Relaxed structures from a DFT study of the 180° domain wall on (11-20) in wurtzite BeO

They can include metastable forms and reference structures, such as a clean host or a free molecule. Learned potentials proposed many of the starting structures, and made any amorphous part.

The unit cell (BeO), relaxed in r2SCAN+rVV10:
{"group": "P6_3mc", "cell": {"a": 2.794, "c": 4.3}, "sites": [["Be", "2b", "1/3", "2/3", 0.0589], ["O", "2b", "1/3", "2/3", 0.4411]]}

The unit cell (BeO), relaxed in LDA:
{"group": "P6_3mc", "cell": {"a": 2.771, "c": 4.26}, "sites": [["Be", "2b", "1/3", "2/3", 0.0584], ["O", "2b", "1/3", "2/3", 0.4416]]}

The unit cell (BeO), relaxed in HSE06:
{"group": "P6_3mc", "cell": {"a": 2.792, "c": 4.291}, "sites": [["Be", "2b", "1/3", "2/3", 0.0588], ["O", "2b", "1/3", "2/3", 0.4412]]}

The unit cell (BeO), relaxed in r2SCAN:
{"group": "P6_3mc", "cell": {"a": 2.799, "c": 4.307}, "sites": [["Be", "2b", "1/3", "2/3", 0.059], ["O", "2b", "1/3", "2/3", 0.441]]}

The unit cell (BeO), relaxed in PBEsol:
{"group": "P6_3mc", "cell": {"a": 2.8, "c": 4.301}, "sites": [["Be", "2b", "1/3", "2/3", 0.0585], ["O", "2b", "1/3", "2/3", 0.4415]]}
